Relaxed surfaces of Ru4Os2MgAl2Si7 (P-1)

Miller indices refer to the conventional cell with roughly a = 9.4 Å, b = 6.7 Å, c = 8.0 Å, alpha = 103.2°, beta = 106.5°, gamma = 100.2°. A slab's termination, or an adsorbate's site, needn't be the most stable one. Unless it was free, the lattice is the bulk crystal's, which may come from another functional.

A (10-1) slab (8 Al, 4 Mg, 8 Os, 16 Ru and 28 Si atoms), relaxed in r2SCAN:
64
Lattice="6.6652 0 0 -3.1653 9.8522 0 0 0 28.1034" pbc="T T F"
Mg 3.264 3.026 7.308
Si 0.351 1.404 7.747
Al 1.296 9.809 7.973
Si 2.138 5.483 8.168
Ru 4.15 6.562 8.461
Si -1.28 4.607 8.561
Ru 0.998 3.561 8.681
Os 2.405 0.941 8.894
Os 5.152 2.27 9.133
Ru 3.329 9.446 9.277
Si -1.059 8.414 9.359
Si 2.143 7.45 9.457
Ru 0.116 6.308 9.644
Si 3.01 3.013 9.976
Si 0.529 1.734 10.365
Al 4.209 0.395 10.651
Al 4.035 5.873 10.74
Si 1.144 4.494 10.907
Si 5.282 3.179 11.33
Si 2.966 8.611 11.542
Ru -1.613 9.76 11.583
Si -0.393 7.636 11.696
Ru 1.844 6.632 12.014
Os 3.128 3.92 12.175
Os -0.686 5.294 12.327
Ru 0.638 2.642 12.65
Si 2.861 1.623 12.936
Ru 0.997 9.384 13.026
Si 6.257 0.6 13.082
Al 3.869 6.093 13.431
Si 1.331 4.818 13.74
Mg -1.646 8.882 14.037
Mg 4.992 3.46 14.066
Si 2.015 7.524 14.364
Al -0.524 6.249 14.673
Si 0.255 1.89 15.021
Ru 2.349 2.958 15.078
Si 3.651 0.867 15.167
Ru 2.708 9.701 15.453
Os 4.032 7.049 15.776
Os 0.218 8.423 15.928
Ru 1.502 5.71 16.089
Si 3.739 4.707 16.407
Ru 4.959 2.582 16.521
Si 0.38 3.731 16.561
Si -1.936 9.163 16.773
Si 2.202 7.848 17.196
Al -0.689 6.47 17.363
Al 2.302 2.096 17.453
Si 5.983 0.757 17.738
Si 0.336 9.329 18.127
Ru 3.23 6.034 18.46
Si 1.203 4.892 18.647
Si 4.405 3.928 18.745
Ru 0.017 2.897 18.826
Os 1.359 0.22 18.97
Os 4.106 1.549 19.209
Ru 2.348 8.782 19.422
Si -2.039 7.736 19.542
Ru -0.804 5.78 19.642
Si 1.208 6.859 19.935
Al 2.05 2.534 20.13
Si 6.161 1.086 20.357
Mg 0.082 9.316 20.796

A (10-1) slab (8 Al, 4 Mg, 8 Os, 16 Ru and 28 Si atoms), relaxed in r2SCAN with the first 24 atoms held:
64
Lattice="6.6652 0 0 -3.1653 9.8522 0 0 0 27.8138" pbc="T T F"
Si 2.971 8.615 11.622
Ru -1.63 9.744 11.618
Si -0.399 7.614 11.785
Ru 1.846 6.615 12.016
Os 3.146 3.927 12.157
Os -0.672 5.276 12.355
Ru 0.662 2.635 12.677
Si 2.875 1.627 12.931
Ru 0.993 9.379 13.04
Si 6.239 0.622 13.106
Al 3.886 6.119 13.41
Si 1.345 4.814 13.753
Mg 4.993 3.438 14.061
Mg -1.647 8.904 14.08
Si 2.001 7.529 14.388
Al -0.54 6.223 14.73
Si 0.272 1.868 15.035
Ru 2.353 2.963 15.101
Si 3.636 0.863 15.21
Ru 2.684 9.707 15.464
Os 4.018 7.066 15.786
Os 0.2 8.415 15.984
Ru 1.5 5.727 16.125
Si 3.745 4.729 16.356
Mg 0.047 7.316 7.241
Mg 3.27 3.053 7.295
Si 0.347 1.397 7.752
Al 4.503 0.015 7.87
Si 2.117 5.517 8.023
Ru 4.174 6.588 8.434
Si -1.276 4.608 8.532
Ru 1.017 3.558 8.667
Os 2.396 0.922 8.932
Os 5.141 2.27 9.123
Ru 3.324 9.452 9.315
Si -1.136 8.409 9.511
Si 2.189 7.396 9.552
Ru 0.122 6.304 9.697
Si 3.015 3.026 9.96
Si 0.532 1.759 10.366
Al 4.228 0.334 10.612
Al 4.081 5.841 10.719
Si 1.149 4.469 10.907
Si 5.292 3.172 11.331
Ru 4.952 2.583 16.524
Si 0.377 3.739 16.58
Si -1.945 9.173 16.804
Si 2.2 7.874 17.228
Al -0.699 6.465 17.383
Al 2.302 2.127 17.455
Si 5.973 0.755 17.757
Si 0.3 9.24 18.306
Ru 3.251 6.031 18.449
Si 4.392 3.926 18.719
Si 1.206 4.938 18.673
Ru 0.009 2.929 18.823
Os 1.366 0.262 18.964
Os 4.089 1.558 19.174
Ru 2.385 8.776 19.422
Ru -0.822 5.775 19.647
Si -2.032 7.756 19.57
Si 1.077 6.993 19.962
Al 2.048 2.549 20.133
Si 6.114 1.101 20.34

A (010) slab (8 Al, 4 Mg, 8 Os, 16 Ru and 28 Si atoms), relaxed in r2SCAN:
64
Lattice="7.989 0 0 -2.6492 8.989 0 0 0 25.8678" pbc="T T F"
Si 5.087 2.679 7.226
Mg 0.302 1.43 7.446
Si 2.627 3.429 7.385
Si 1.401 7.876 7.435
Al 4.351 7.362 7.553
Al -0.995 5.649 7.747
Os 5.789 0.529 7.775
Os 4.605 4.893 7.809
Ru 3.011 1.053 8.098
Ru 1.576 5.501 8.122
Si -0.708 8.413 9.415
Si 0.609 3.911 9.518
Si 4.732 1.528 9.696
Si 3.36 5.941 9.72
Ru 3.126 3.457 9.781
Si 5.631 4.14 9.808
Ru 1.772 7.965 9.787
Si 4.25 8.718 9.823
Ru 5.773 6.709 9.906
Si 1.562 1.732 9.978
Ru 7.136 2.197 10.016
Si 0.246 6.248 10.089
Ru 0.664 0.25 11.602
Ru -0.756 4.786 11.614
Os 5.518 0.751 11.818
Os 4.343 5.093 11.809
Si 4.055 2.649 11.869
Al 2.825 7.155 11.883
Mg 1.757 4.174 12.008
Al 0.48 8.669 11.967
Si 7.299 2.318 12.384
Si 5.973 6.817 12.359
Si 1.457 1.602 13.483
Si 0.134 6.092 13.509
Al 5.627 4.239 13.901
Mg 4.35 8.735 13.86
Si 4.701 1.271 13.998
Os 3.239 3.169 14.05
Al 3.282 5.753 13.985
Os 1.764 7.816 14.059
Ru 0.104 3.669 14.266
Ru -1.126 8.123 14.253
Si 5.861 6.661 15.779
Ru 1.62 1.723 15.852
Si 7.194 2.188 15.89
Si 1.857 4.191 16.045
Ru 0.334 6.199 15.962
Ru 5.63 0.463 16.087
Ru 4.335 4.944 16.081
Si 2.747 6.968 16.148
Si 0.476 8.769 16.06
Si 4.024 2.392 16.172
Si 0.158 0.009 16.349
Si -1.174 4.496 16.453
Ru 4.531 7.408 17.746
Ru 5.746 2.867 17.77
Os 2.967 3.391 18.093
Al -0.887 7.26 18.121
Os 1.502 8.015 18.059
Al 1.756 5.547 18.315
Mg 0.465 2.49 18.422
Si 4.706 5.032 18.433
Si 6.129 0.491 18.483
Si 3.669 1.241 18.641

A (20-1) slab (12 Al, 6 Mg, 12 Os, 24 Ru and 42 Si atoms), relaxed in r2SCAN:
96
Lattice="6.6652 0 0 -1.3384 15.1684 0 0 0 26.7112" pbc="T T F"
Al -0.404 6.183 7.354
Si 2.264 13.706 7.45
Ru 4.943 2.089 7.468
Ru 1.007 9.632 7.491
Si 0.281 3.234 7.635
Si 2.868 10.858 7.646
Si 4.823 15.111 7.554
Si 2.135 7.465 7.663
Mg 5.009 8.946 7.807
Al 2.444 1.225 7.961
Si -0.161 11.658 8.032
Si 3.84 4.12 8.057
Ru 1.58 5.08 8.332
Ru 4.233 12.619 8.28
Os 0.142 14.058 8.422
Os 4.149 6.463 8.597
Os 3.014 15.133 9.282
Ru 0.195 1.353 9.499
Os 0.307 7.534 9.464
Ru 2.833 8.9 9.585
Si 4.573 2.357 9.769
Si 0.57 9.93 9.791
Al 5.987 5.189 9.903
Mg 1.946 12.746 9.947
Si 1.277 3.344 9.952
Si 3.909 10.911 9.95
Si 5.002 14.105 10.224
Si 2.324 6.527 10.289
Al 2.196 0.225 10.512
Si 4.838 7.881 10.469
Ru 3.358 4.334 10.557
Ru -0.681 11.853 10.599
Ru 5.978 3.342 11.663
Ru 1.935 10.88 11.728
Si 0.435 7.294 11.815
Al 3.117 14.876 11.767
Si 0.332 1.078 12.006
Si 2.958 8.667 11.99
Si 1.419 4.257 12.192
Si 4.038 11.856 12.187
Mg 3.348 2.424 12.338
Al -0.716 9.999 12.36
Si 4.7 5.253 12.527
Si 0.727 12.84 12.533
Ru 2.479 6.266 12.76
Ru 5.161 13.841 12.766
Os 4.964 7.65 12.875
Os 2.346 0.022 13.058
Os 1.154 8.768 13.653
Os 5.201 1.14 13.836
Ru 3.666 10.118 13.946
Ru 1.021 2.524 13.951
Si 5.465 3.537 14.184
Si 1.434 11.119 14.178
Mg 0.152 6.366 14.373
Al 2.877 13.96 14.351
Si 2.081 4.533 14.519
Si 4.789 12.102 14.524
Si 0.541 0.123 14.721
Si 3.168 7.712 14.705
Si 3.065 1.496 14.896
Al 5.709 9.082 14.944
Ru 4.187 5.448 15.049
Ru 0.226 13.078 14.984
Ru 2.843 12.106 16.112
Si 5.327 0.909 16.242
Ru 0.142 4.456 16.155
Al 1.304 8.565 16.2
Si 1.176 2.263 16.422
Si 3.825 9.853 16.488
Al 4.178 3.601 16.808
Si 2.223 5.446 16.759
Mg 0.216 11.212 16.764
Si 4.917 13.048 16.761
Si 5.592 6.433 16.942
Si 1.592 14.028 16.92
Ru -0.672 15.059 17.126
Os 3.193 1.256 17.247
Ru 3.304 7.437 17.212
Os 5.813 8.826 17.429
Os 6.016 2.327 18.114
Os 2.02 9.9 18.29
Ru 1.92 3.71 18.379
Ru 4.593 11.339 18.431
Si -0.34 4.67 18.654
Si 2.322 12.301 18.679
Al 1.055 7.565 18.75
Mg 3.818 15.012 18.904
Si 1.365 1.325 19.049
Si 3.218 5.556 19.076
Si -0.707 13.1 19.065
Ru 5.222 6.701 19.243
Si 4.003 8.848 19.157
Ru 1.155 14.326 19.22
Si -0.102 10.252 19.262
Al 3.904 2.607 19.358

A (1-10) slab (8 Al, 4 Mg, 8 Os, 16 Ru and 28 Si atoms), relaxed in r2SCAN with the first 27 atoms held:
64
Lattice="7.989 0 0 3.8156 9.619 0 0 0 25.729" pbc="T T F"
Mg 8.481 3.697 10.626
Si 5.591 7.306 10.669
Si 2.151 1.306 10.779
Ru 3.15 6.594 10.908
Ru 2.994 3.559 11.324
Os 5.942 3.15 11.365
Ru 7.286 8.858 11.5
Os 4.338 9.267 11.46
Ru 7.13 5.823 11.916
Si 4.314 1.492 12.045
Si 4.69 5.11 12.155
Mg 9.788 8.72 12.199
Si 9.595 5.503 12.267
Al 7.513 1.6 12.665
Si 4.067 7.433 13.064
Si 1.998 3.477 13.454
Si 6.893 3.91 13.545
Al 1.794 0.302 13.602
Si 7.307 7.514 13.673
Ru 4.459 3.196 13.824
Ru 4.258 0.164 14.25
Os 5.521 5.955 14.261
Ru 8.671 5.432 14.429
Os 11.224 9.26 14.418
Ru 8.471 2.4 14.855
Si 9.439 7.701 15.006
Al 3.146 5.294 15.077
Si 5.744 4.712 7.373
Si 3.526 0.922 7.686
Al 7.08 7.273 7.817
Si 8.36 1.084 7.959
Si 8.827 4.742 7.996
Ru 5.954 0.521 8.075
Os 7.121 3.165 8.415
Ru 9.526 6.948 8.453
Os 4.805 6.434 8.582
Ru 2.163 2.64 8.679
Ru 5.81 9.231 8.997
Al 4.697 2.612 9.13
Si 3.009 4.902 9.091
Si 3.399 8.508 9.136
Si 8.266 8.966 9.316
Si 6.219 4.976 9.794
Al 6.831 1.154 10.217
Si 8.674 6.929 10.551
Si 6.031 1.659 15.164
Si 2.937 2.082 15.218
Si 4.785 7.826 15.566
Al 5.381 3.954 15.98
Mg 6.946 6.344 16.542
Si 3.376 0.123 16.552
Si 0.202 0.467 16.668
Si 8.596 4.103 16.703
Ru 9.607 9.385 16.75
Ru 9.537 6.348 17.061
Os 6.938 2.497 17.248
Os 4.364 5.906 17.188
Ru 1.986 2.041 17.29
Ru 5.611 8.468 17.639
Si 2.87 4.17 17.692
Si 3.21 7.931 17.816
Si 8.118 8.064 18.063
Mg 4.558 1.726 18.32
Al 5.873 4.351 18.452

A (100) slab (8 Al, 4 Mg, 8 Os, 16 Ru and 28 Si atoms), relaxed in r2SCAN:
64
Lattice="6.6652 0 0 -1.8269 7.7773 0 0 0 32.1555" pbc="T T F"
Si 1.262 1.8 7.457
Al 5.464 3.708 7.605
Ru 3.361 2.613 8.092
Si 3.867 0.334 8.365
Si 2.813 4.98 8.802
Os 0.816 3.583 8.984
Mg -0.242 6.004 9.136
Al 5.717 1.747 9.379
Ru 1.645 0.762 9.511
Ru 3.785 7.02 9.801
Os 4.674 4.043 10.286
Si 2.678 2.707 10.446
Si 1.653 7.455 10.666
Ru 2.16 5.067 11.193
Si 0.131 3.751 11.321
Si 0.318 0.369 11.537
Si 4.395 5.799 11.936
Si 4.561 2.507 12.111
Ru 2.529 1.093 12.336
Si 1.063 6.435 12.735
Si 2.032 3.489 13.041
Os 0.024 2.17 13.185
Mg 4.842 0.251 13.629
Ru -1.021 6.891 13.751
Al -0.957 4.37 14.139
Ru 3.038 5.462 14.103
Os 3.843 2.635 14.482
Si 1.832 1.177 14.729
Si 0.967 6.008 15.08
Ru 1.314 3.564 15.494
Al 5.948 2.096 15.706
Si 4.256 6.629 15.887
Si 3.567 4.246 16.268
Al 3.702 1.001 16.449
Ru -0.156 7.311 16.661
Si 0.191 4.867 17.076
Si 1.153 1.92 17.426
Os 5.807 0.462 17.673
Al 2.115 6.504 18.017
Ru 4.785 5.413 18.052
Ru 2.179 3.983 18.405
Mg 4.808 2.846 18.526
Os 2.961 0.927 18.971
Si -0.875 7.386 19.114
Si 0.095 4.44 19.421
Ru 0.456 2.004 19.819
Si 5.089 0.59 20.045
Si 3.428 5.075 20.219
Si 2.667 2.728 20.619
Si 1.026 7.124 20.835
Ru -1.002 5.807 20.962
Si -0.495 3.42 21.49
Si 0.306 0.39 21.709
Os 3.149 6.832 21.87
Ru 4.038 3.855 22.354
Ru 1.339 2.335 22.645
Al 3.933 1.35 22.776
Mg 1.4 4.871 23.019
Os 0.342 7.291 23.172
Si 5.01 5.894 23.353
Si 5.783 2.763 23.791
Ru 6.289 0.484 24.064
Al 2.359 7.167 24.551
Si 1.723 1.297 24.699

A (10-1) slab (12 Al, 6 Mg, 12 Os, 24 Ru and 42 Si atoms), relaxed in r2SCAN with the first 40 atoms held:
96
Lattice="6.6652 0 0 -3.1653 9.8522 0 0 0 34.9544" pbc="T T F"
Si 6.239 0.622 13.087
Al 3.886 6.119 13.392
Si 1.345 4.814 13.734
Mg 4.993 3.438 14.042
Mg -1.647 8.904 14.061
Si 2.001 7.529 14.369
Al -0.54 6.223 14.712
Si 0.272 1.868 15.017
Ru 2.353 2.963 15.083
Si 3.636 0.863 15.191
Ru 2.684 9.707 15.445
Os 4.018 7.066 15.767
Os 0.2 8.415 15.965
Ru 1.5 5.727 16.106
Si 3.745 4.729 16.337
Ru 4.976 2.598 16.504
Si 0.375 3.727 16.5
Si -1.945 9.187 16.778
Si 2.215 7.916 17.204
Al 2.301 2.127 17.493
Al -0.782 6.535 17.462
Si 5.969 0.746 17.751
Si 0.299 9.326 18.176
Si 1.144 4.934 18.455
Ru 3.208 6.064 18.45
Si 4.44 3.933 18.617
Ru 0.019 2.934 18.848
Os 1.319 0.246 18.989
Os 4.166 1.595 19.187
Ru 2.335 8.807 19.509
Si -2.117 7.798 19.763
Ru -0.834 5.698 19.872
Si 1.247 6.793 19.938
Al 2.059 2.438 20.243
Si 6.183 1.133 20.585
Mg 3.192 5.223 20.912
Mg 0 9.609 20.893
Si 0.174 3.848 21.22
Al 4.298 2.542 21.563
Si 1.945 8.039 21.868
Mg 3.268 3.027 7.305
Si 0.353 1.4 7.747
Al 1.299 9.805 7.974
Si 2.138 5.485 8.164
Ru 4.151 6.563 8.457
Si -1.274 4.607 8.553
Ru 1.003 3.559 8.68
Os 2.407 0.938 8.893
Os 5.156 2.269 9.13
Ru 3.329 9.444 9.284
Si -1.059 8.412 9.364
Si 2.148 7.446 9.466
Ru 0.116 6.307 9.647
Si 3.014 3.009 9.973
Si 0.533 1.73 10.364
Al 4.211 0.391 10.649
Al 4.044 5.862 10.727
Si 1.149 4.495 10.903
Si 5.291 3.186 11.32
Si 2.969 8.614 11.554
Ru -1.613 9.759 11.59
Si -0.395 7.635 11.705
Ru 1.846 6.631 12.014
Os 3.134 3.919 12.169
Os -0.677 5.289 12.332
Ru 0.647 2.642 12.648
Si 2.864 1.622 12.936
Ru 0.991 9.385 13.03
Ru -2.637 9.128 21.925
Si -1.345 7.04 22.018
Ru 0.872 6.019 22.306
Os 2.196 3.372 22.623
Os 5.05 4.742 22.785
Ru -0.327 2.031 22.941
Si 1.914 1.027 23.249
Si 5.215 0.048 23.4
Ru -0.033 8.755 23.364
Si 2.893 5.475 23.635
Si 0.37 4.167 24.052
Al 4.14 2.799 24.228
Al 3.973 8.271 24.306
Si 0.986 6.931 24.59
Si -1.495 5.652 24.981
Ru 1.403 2.355 25.307
Si 6.036 1.216 25.488
Si 2.578 0.249 25.591
Ru 1.689 9.069 25.671
Os 3.028 6.393 25.825
Os -0.888 7.724 26.061
Ru 0.516 5.103 26.275
Si 2.793 4.055 26.401
Ru 4.033 2.099 26.497
Si -0.619 3.176 26.79
Al 3.719 8.709 26.981
Si 1.166 7.262 27.208
Mg -1.749 5.635 27.649
